Relaxed structures: amorphous Sb37Te63

A learned potential made each cell by melting and quenching, and DFT then relaxed it at 0 K.

A cell of the glass, with its volume free (Sb38Te64), relaxed in r2SCAN+rVV10:
102
Lattice="15.5169 0 0 0 15.5169 0 0 0 15.5169" pbc="T T T"
Te 5.511 1.669 0.049
Te 14.008 14.208 0.267
Te 8.535 4.108 0.64
Te 11.26 13.501 0.595
Sb 13.958 1.796 0.849
Te 7.867 13.464 0.846
Sb 2.065 5.434 0.908
Te 4.838 5.875 0.978
Sb 3.237 0.53 1.356
Te 14.79 9.837 1.384
Sb 2.079 10.024 1.442
Sb 7.245 0.505 2.034
Te 14.233 4.523 2.32
Te 11.541 1.058 2.432
Te 8.366 6.898 2.46
Sb 11.234 7.305 2.528
Te 5.41 9.51 2.68
Te 2.705 3.058 2.768
Sb 5.535 3.838 2.765
Te 11.369 10.084 2.866
Sb 8.337 9.985 2.963
Te 2.077 12.515 3.12
Te 15.484 0.702 3.264
Sb 5.096 12.393 3.304
Te 2.113 7.992 3.626
Te 8.22 12.848 3.627
Te 5.041 15.499 3.735
Sb 11.29 3.84 3.803
Sb 14.877 8.29 3.773
Te 13.173 14.833 3.917
Sb 15.167 3.299 4.67
Te 8.709 3.1 4.843
Te 5.372 5.587 5.043
Sb 8.295 5.889 5.204
Te 11.443 6.468 5.212
Te 14.595 10.688 5.401
Sb 2.042 11.002 5.633
Sb 5.512 9.004 5.673
Te 8.315 9.263 5.798
Te 12.735 2.724 5.96
Te 4.984 11.869 6.117
Te 9.916 15.088 6.682
Te 5.859 2.569 6.83
Te 0.851 15.484 6.789
Sb 8.803 12.481 6.861
Sb 13.812 14.377 7.33
Te 5.733 15.378 7.264
Te 15.185 6.583 7.376
Te 3.216 3.328 7.521
Te 11.467 11.815 7.606
Sb 1.975 13.048 7.744
Sb 2.579 7.007 7.924
Te 11.736 9.087 8.03
Sb 14.77 9.478 8.066
Sb 8.412 6.944 8.51
Te 2.334 9.75 8.543
Te 5.759 7.918 8.596
Te 14.815 2.855 8.682
Sb 9.308 0.8 9.196
Te 15.065 12.484 9.177
Te 12.914 0.779 9.317
Sb 3.031 1.103 9.304
Te 7.302 12.318 9.278
Te 8.246 4.319 9.624
Sb 6.78 15.019 9.892
Sb 4.924 4.849 10.037
Te 11.865 5.621 9.998
Sb 14.716 5.657 10.155
Te 10.841 14.191 10.218
Te 2.565 6.4 10.664
Te 0.925 2.132 10.82
Te 8.821 8.218 10.966
Sb 11.723 8.271 11.042
Te 3.53 13.363 11.059
Te 14.981 8.37 11.179
Te 4.781 2.239 11.257
Te 4.972 9.981 11.954
Sb 2.323 10.988 12.014
Sb 8.596 4.994 12.347
Te 10.987 11.47 12.314
Te 12.746 1.771 12.367
Te 8.396 2.131 12.375
Sb 8.165 11.361 12.639
Te 5.714 5.359 12.82
Sb 14.152 14.169 12.936
Sb 11.318 14.796 12.963
Te 14.334 11.353 13.239
Te 7.66 14.17 13.251
Sb 4.786 14.71 13.287
Te 14.778 4.699 13.382
Sb 2.027 4.052 13.837
Sb 14.568 7.504 13.92
Sb 5.225 8.071 13.985
Te 11.777 7.535 14.065
Te 2.444 7.793 14.378
Te 1.525 12.15 14.544
Te 1.326 1.424 14.649
Te 11.708 3.161 14.657
Sb 9.316 1.685 15.006
Sb 11.513 10.678 15.113
Te 8.64 10.111 15.193
Te 4.23 12.947 15.371
